Relaxed structures from a DFT study of the reaction O-H* + HfBr4 → O-HfBr3* + HBr (first ligand exchange) on hydroxylated monoclinic HfO2(-111), with 2.3 terminal OH and 2.3 bridging OH per nm²

They can include metastable forms and reference structures, such as a clean host or a free molecule. Learned potentials proposed many of the starting structures, and made any amorphous part.

A slab (Br4H12Hf37O78), relaxed in r2SCAN+rVV10 with the first 45 atoms held:
131
Lattice="11.8704 0 0 -4.9449 11.0328 0 0 0 27.5" pbc="T T F"
H 5.751 0.775 6.004
H 0.148 4.439 6
H 6.411 8.122 6.001
O 6.536 0.742 6.556
O 0.933 4.409 6.553
O 7.196 8.091 6.554
H 7.313 2.317 6.789
H 1.708 5.995 6.787
H -3.897 9.674 6.787
O 7.827 3.063 7.194
O 2.221 6.74 7.193
O -3.384 10.418 7.194
O 10.59 0.437 7.717
O 4.985 4.115 7.717
O -0.62 7.793 7.717
O 4.18 0.523 7.891
O -1.425 4.201 7.891
O 4.84 7.878 7.891
O 1.743 1.992 8.309
Hf 9.5 2.307 8.263
O 8.008 5.67 8.308
Hf 3.895 5.984 8.263
O 2.403 9.348 8.307
Hf -1.71 9.662 8.263
Hf 6.26 0.164 8.485
O 8.253 0.694 8.528
Hf 3.756 2.563 8.468
Hf 0.655 3.841 8.484
O 2.648 4.372 8.528
Hf -1.849 6.241 8.467
Hf 6.92 7.519 8.484
O -2.957 8.05 8.527
Hf 4.416 9.918 8.467
Hf 0.508 0.409 8.787
Hf 6.774 4.087 8.787
Hf 1.168 7.764 8.787
O 5.817 2.116 9.188
O 0.213 5.793 9.187
O 6.478 9.47 9.187
O -0.556 2.245 9.378
O 5.71 5.923 9.378
O 0.104 9.6 9.378
O 8.502 3.201 9.728
O 2.897 6.879 9.728
O -2.708 10.556 9.728
O 3.698 2.771 10.445
O -1.898 6.429 10.423
O 4.351 10.115 10.435
O 6.61 0.149 10.796
O 1.014 3.822 10.798
O 7.267 7.515 10.782
O 0.202 0.301 10.939
O 6.468 3.975 10.946
O 0.866 7.649 10.934
Hf 5.489 1.989 11.318
Hf -0.095 5.641 11.29
Hf 6.135 9.335 11.286
Hf 0.391 9.628 11.537
O 4.223 0.417 11.615
Hf -0.274 2.285 11.57
O -1.384 4.091 11.628
Hf 5.991 5.957 11.571
O 4.885 7.763 11.627
O -1.598 9.044 11.647
O 9.62 1.674 11.673
Hf 8.509 3.475 11.748
O 4.027 5.353 11.682
Hf -2.698 10.871 11.737
Hf 2.91 7.162 11.759
Hf -2.839 7.475 11.93
Hf 8.348 0.121 11.997
Hf 2.773 3.787 12.016
O 8.061 5.473 12.304
O 1.749 1.799 12.362
O 2.424 9.135 12.356
O 7.234 1.956 12.521
O 1.647 5.621 12.512
O -3.99 9.315 12.514
O -1.033 6.706 12.804
O 5.207 10.342 12.849
O 4.564 2.999 12.894
O -0.321 2.541 13.602
O 6.015 6.201 13.606
O 0.346 9.855 13.564
O -2.42 10.854 13.868
O 8.729 3.535 13.963
O 3.223 7.189 13.958
O -3.183 7.353 14.015
O 2.409 3.622 14.114
O 3.044 11.011 14.066
Hf 7.79 5.402 14.421
Hf 1.409 1.673 14.505
Hf 2.124 9.035 14.508
O 0.007 5.056 14.734
Hf -3.614 9.291 14.675
O 5.608 1.393 14.771
Hf 1.999 5.574 14.834
Hf -1.059 6.922 14.752
O 6.286 8.71 14.834
Hf 5.144 10.561 14.806
Hf 7.621 1.885 14.903
Hf 4.43 3.14 14.907
O 0.255 0.049 15.027
O 0.926 7.43 15.006
Hf -0.605 10.809 15.029
Hf -1.299 3.505 15.118
Hf 4.97 7.169 15.129
O 9.689 1.501 15.293
O 4.137 5.166 15.298
O 6.547 3.799 15.387
O -2.292 5.455 15.434
O -1.623 8.933 15.416
O 3.204 1.566 15.521
O 3.911 9.06 15.524
O 0.396 2.703 16.105
O 6.837 6.302 16.094
O 1.021 10.005 16.073
H 0.926 3.425 16.536
H 1.578 10.735 16.507
O 7.339 1.001 16.703
O 1.738 4.966 16.726
H 7.505 7.758 16.79
O 8.006 8.612 16.811
Hf 6.377 4.84 17.325
H -3.035 8.449 17.274
H 7.984 1.09 17.407
H 2.465 5 17.358
Br 8.846 3.576 17.548
Br 4.453 6.867 17.8
Br 4.587 3.064 17.871
Br 7.119 5.579 19.625

A slab (H12Hf36O78), relaxed in r2SCAN+rVV10 with the first 45 atoms held:
126
Lattice="11.8704 0 0 -4.9449 11.0328 0 0 0 27.5" pbc="T T F"
H 5.751 0.775 6.004
H 0.148 4.439 6
H 6.411 8.122 6.001
O 6.536 0.742 6.556
O 0.933 4.409 6.553
O 7.196 8.091 6.554
H 7.313 2.317 6.789
H 1.708 5.995 6.787
H -3.897 9.674 6.787
O 7.827 3.063 7.194
O 2.221 6.74 7.193
O -3.384 10.418 7.194
O 10.59 0.437 7.717
O 4.985 4.115 7.717
O -0.62 7.793 7.717
O 4.18 0.523 7.891
O -1.425 4.201 7.891
O 4.84 7.878 7.891
O 1.743 1.992 8.309
Hf 9.5 2.307 8.263
O 8.008 5.67 8.308
Hf 3.895 5.984 8.263
O 2.403 9.348 8.307
Hf -1.71 9.662 8.263
Hf 6.26 0.164 8.485
O 8.253 0.694 8.528
Hf 3.756 2.563 8.468
Hf 0.655 3.841 8.484
O 2.648 4.372 8.528
Hf -1.849 6.241 8.467
Hf 6.92 7.519 8.484
O -2.957 8.05 8.527
Hf 4.416 9.918 8.467
Hf 0.508 0.409 8.787
Hf 6.774 4.087 8.787
Hf 1.168 7.764 8.787
O 5.817 2.116 9.188
O 0.213 5.793 9.187
O 6.478 9.47 9.187
O -0.556 2.245 9.378
O 5.71 5.923 9.378
O 0.104 9.6 9.378
O 8.502 3.201 9.728
O 2.897 6.879 9.728
O -2.708 10.556 9.728
O 3.703 2.775 10.434
O -1.905 6.463 10.437
O 4.363 10.13 10.432
O 6.617 0.146 10.788
O 1.011 3.831 10.784
O 7.279 7.5 10.787
O 0.203 0.301 10.943
O 6.476 3.981 10.94
O 0.864 7.657 10.939
Hf 5.493 1.976 11.295
Hf -0.118 5.659 11.294
Hf 6.157 9.328 11.292
Hf -0.262 2.281 11.545
Hf 6 5.96 11.543
O 4.224 0.415 11.605
O -1.386 4.092 11.589
O 4.883 7.764 11.59
Hf 0.39 9.635 11.553
O 9.635 1.673 11.706
Hf 8.515 3.491 11.749
O 4.027 5.362 11.69
O -1.582 9.038 11.691
Hf 2.906 7.173 11.751
Hf -2.702 10.849 11.754
Hf 8.36 0.11 11.988
Hf 2.757 3.802 11.983
Hf -2.854 7.484 12.007
O 1.779 1.8 12.351
O 8.043 5.474 12.357
O 2.427 9.145 12.36
O 7.238 1.951 12.503
O 1.63 5.633 12.503
O -3.974 9.305 12.497
O 4.56 3.007 12.845
O -1.068 6.672 12.854
O 5.18 10.287 12.857
O -0.252 2.612 13.559
O 6.023 6.282 13.575
O 0.393 9.92 13.583
O 8.806 3.533 13.917
O 3.222 7.196 13.921
O -2.377 10.887 13.922
O 2.448 3.676 14.081
O -3.192 7.347 14.131
O 3.088 11.02 14.088
Hf 1.482 1.698 14.499
Hf 7.767 5.366 14.491
Hf 2.133 9.04 14.513
O 0.203 0.144 14.779
O 5.605 1.396 14.755
Hf 7.6 1.929 14.804
Hf 4.504 3.21 14.806
O 0.01 5.073 14.772
Hf 1.998 5.607 14.818
Hf -1.101 6.885 14.817
Hf 5.16 10.571 14.81
O 6.308 8.755 14.922
Hf -3.583 9.347 14.853
Hf -1.245 3.472 15.039
O 6.522 3.781 15.023
Hf 5.009 7.162 15.036
O 0.922 7.449 14.996
Hf -0.595 10.825 15.059
O 9.675 1.57 15.394
O 4.081 5.257 15.437
O -1.497 8.876 15.363
O 3.277 1.681 15.564
O -2.335 5.324 15.579
O 3.917 9.014 15.566
O 0.424 2.698 16.096
O 6.644 6.302 16.136
O 1.09 10.069 16.111
H 0.942 3.437 16.51
H 1.607 10.816 16.511
O 7.325 1.359 16.74
O 1.719 5.004 16.741
H 6.404 5.589 16.737
O -3.585 9.786 16.786
H 8.12 1.307 17.276
H 2.509 4.96 17.286
H -2.932 9.391 17.367

A slab (Br3H11Hf37O78), relaxed in r2SCAN+rVV10 with the first 45 atoms held:
129
Lattice="11.8704 0 0 -4.9449 11.0328 0 0 0 27.5" pbc="T T F"
H 5.751 0.775 6.004
H 0.148 4.439 6
H 6.411 8.122 6.001
O 6.536 0.742 6.556
O 0.933 4.409 6.553
O 7.196 8.091 6.554
H 7.313 2.317 6.789
H 1.708 5.995 6.787
H -3.897 9.674 6.787
O 7.827 3.063 7.194
O 2.221 6.74 7.193
O -3.384 10.418 7.194
O 10.59 0.437 7.717
O 4.985 4.115 7.717
O -0.62 7.793 7.717
O 4.18 0.523 7.891
O -1.425 4.201 7.891
O 4.84 7.878 7.891
O 1.743 1.992 8.309
Hf 9.5 2.307 8.263
O 8.008 5.67 8.308
Hf 3.895 5.984 8.263
O 2.403 9.348 8.307
Hf -1.71 9.662 8.263
Hf 6.26 0.164 8.485
O 8.253 0.694 8.528
Hf 3.756 2.563 8.468
Hf 0.655 3.841 8.484
O 2.648 4.372 8.528
Hf -1.849 6.241 8.467
Hf 6.92 7.519 8.484
O -2.957 8.05 8.527
Hf 4.416 9.918 8.467
Hf 0.508 0.409 8.787
Hf 6.774 4.087 8.787
Hf 1.168 7.764 8.787
O 5.817 2.116 9.188
O 0.213 5.793 9.187
O 6.478 9.47 9.187
O -0.556 2.245 9.378
O 5.71 5.923 9.378
O 0.104 9.6 9.378
O 8.502 3.201 9.728
O 2.897 6.879 9.728
O -2.708 10.556 9.728
O 3.708 2.778 10.428
O -1.913 6.446 10.431
O 4.372 10.141 10.449
O 6.631 0.148 10.802
O 1.005 3.822 10.77
O 7.273 7.521 10.798
O 0.204 0.29 10.946
O 6.475 3.987 10.943
O 0.861 7.658 10.935
Hf 5.506 1.978 11.293
Hf -0.116 5.647 11.286
Hf 6.132 9.346 11.322
Hf -0.269 2.277 11.546
Hf 0.394 9.639 11.534
O 4.22 0.418 11.569
O -1.386 4.09 11.6
Hf 6.002 5.968 11.561
O 4.873 7.765 11.592
O 9.635 1.674 11.713
O 4.034 5.36 11.704
Hf 2.902 7.168 11.746
O -1.596 9.04 11.685
Hf -2.692 10.862 11.736
Hf 8.508 3.506 11.765
Hf 8.384 0.109 12.031
Hf 2.755 3.796 11.969
Hf -2.851 7.462 11.981
O 1.769 1.8 12.331
O 8.024 5.485 12.374
O 2.432 9.144 12.353
O 7.244 1.962 12.506
O 1.622 5.615 12.475
O -3.981 9.304 12.556
O 4.543 2.99 12.834
O -1.065 6.676 12.835
O 5.223 10.271 12.942
O 0.391 9.942 13.549
O -0.27 2.573 13.565
O 6.029 6.347 13.6
O 8.803 3.556 13.931
O 3.155 7.155 13.9
O -2.356 10.913 13.887
O 8.028 0.016 14.106
O 2.415 3.65 14.059
O -3.173 7.365 14.101
Hf 1.474 1.709 14.489
Hf 2.113 9.041 14.48
Hf 7.72 5.405 14.571
O 5.613 1.412 14.729
O -0.015 5.072 14.703
Hf -3.527 9.337 14.709
Hf 7.602 1.954 14.807
Hf 4.493 3.204 14.792
Hf 1.958 5.586 14.79
Hf -1.1 6.886 14.793
O 0.269 0.093 14.852
Hf -1.262 3.485 15.034
O 6.498 3.799 14.988
O 0.893 7.45 14.991
Hf 5.159 10.626 14.969
Hf -0.563 10.865 15.03
Hf 4.894 7.082 15.063
O 4.062 5.207 15.304
O 6.368 8.749 15.307
O -1.511 8.942 15.324
O 9.674 1.609 15.387
O 3.924 8.996 15.373
O 3.27 1.664 15.563
O -2.326 5.361 15.58
O 0.424 2.708 16.076
O 1.088 10.078 16.082
O 6.759 6.425 16.151
H 0.943 3.432 16.514
H 1.613 10.821 16.491
O 7.322 1.33 16.716
O 1.708 4.995 16.702
O -3.503 9.123 16.845
H 8.078 1.256 17.307
H 2.442 5.061 17.321
H -2.64 9.004 17.253
Hf 6.728 8.007 17.355
Br 5.6 10.468 17.807
Br 4.262 7.159 17.862
Br 7.954 7.195 19.385
